Relaxed point defects in CoGa2Al6 (P-62m)

Each is one defect in a periodic cell, named by the atoms that it adds and removes. Nearby atoms may have rearranged, and its site needn't be the most stable one. Unless it was free, the lattice is the bulk crystal's, which may come from another functional.

One interstitial Si atom (Al54Co9Ga18Si), relaxed in r2SCAN with the lattice free:
82
Lattice="0 0.0001 -10.9187 0.0271 -11.6935 -0.0001 -10.1086 -5.8233 -0.0001" pbc="T T T"
Co -10.054 -17.47 -10.861
Co -6.72 -11.676 -10.904
Al -4.292 -11.654 -10.912
Al -7.884 -9.54 -10.9
Al -1.107 -9.458 -10.891
Al -0.957 -5.954 -10.88
Co -3.385 -5.87 -10.9
Al -4.67 -3.807 -10.871
Al -1.215 -2.084 -10.8
Al -9.22 -16.039 -9.101
Ga -6.698 -15.551 -9.101
Ga -10.074 -13.581 -9.101
Al -5.905 -13.085 -9.101
Al -8.35 -11.662 -9.101
Al -1.612 -11.632 -9.101
Al -5.896 -10.267 -9.101
Ga -3.353 -9.747 -9.101
Ga -6.736 -7.793 -9.101
Al -2.583 -7.297 -9.101
Al -9.244 -7.213 -9.101
Al -5.022 -5.888 -9.101
Al -2.566 -4.453 -9.101
Ga 0.002 -3.9 -9.101
Ga -3.381 -1.951 -9.101
Al -1.215 -2.084 -7.403
Co -10.054 -17.47 -7.342
Co -6.72 -11.676 -7.298
Al -4.292 -11.654 -7.291
Al -7.884 -9.54 -7.302
Al -1.107 -9.458 -7.312
Al -0.957 -5.954 -7.323
Co -3.385 -5.87 -7.303
Al -7.621 -5.727 -7.281
Al -4.67 -3.807 -7.332
Al -7.937 -13.792 -7.249
Al -4.604 -7.955 -7.241
Ga -10.067 -9.786 -5.814
Ga -3.412 -1.974 -5.771
Al -1.631 -11.615 -5.705
Al -9.266 -7.22 -5.633
Al -8.326 -11.671 -5.462
Al -5.913 -10.236 -5.511
Ga -3.338 -9.667 -5.541
Ga -6.726 -7.741 -5.469
Al -2.549 -4.428 -5.547
Al -9.305 -16.134 -5.419
Ga -6.737 -15.572 -5.388
Ga -10.085 -13.621 -5.372
Al -5.895 -13.066 -5.447
Al -2.535 -7.211 -5.439
Al -4.986 -5.809 -5.447
Al -7.922 -13.764 -3.642
Si -2.26 -12.914 -3.642
Co -6.694 -11.638 -3.642
Al -4.313 -11.408 -3.642
Al -1.281 -9.638 -3.642
Al -7.864 -9.525 -3.642
Al -4.566 -7.918 -3.642
Al -7.753 -5.924 -3.642
Co -3.332 -5.762 -3.642
Al -0.894 -5.728 -3.642
Al -4.553 -3.662 -3.642
Al -0.331 -2.69 -3.642
Co -0.163 -0.151 -3.642
Al -9.305 -16.134 -1.865
Ga -6.737 -15.572 -1.896
Ga -10.085 -13.621 -1.912
Al -5.895 -13.066 -1.837
Al -8.326 -11.671 -1.822
Al -5.913 -10.236 -1.773
Ga -6.726 -7.741 -1.815
Al -2.535 -7.212 -1.845
Al -4.986 -5.81 -1.837
Ga -3.338 -9.667 -1.743
Al -9.266 -7.22 -1.651
Al -2.549 -4.428 -1.737
Al -1.631 -11.615 -1.579
Ga -10.067 -9.786 -1.47
Ga -3.412 -1.974 -1.513
Al -7.937 -13.792 -0.036
Al -4.604 -7.955 -0.043
Al -7.621 -5.727 -0.003
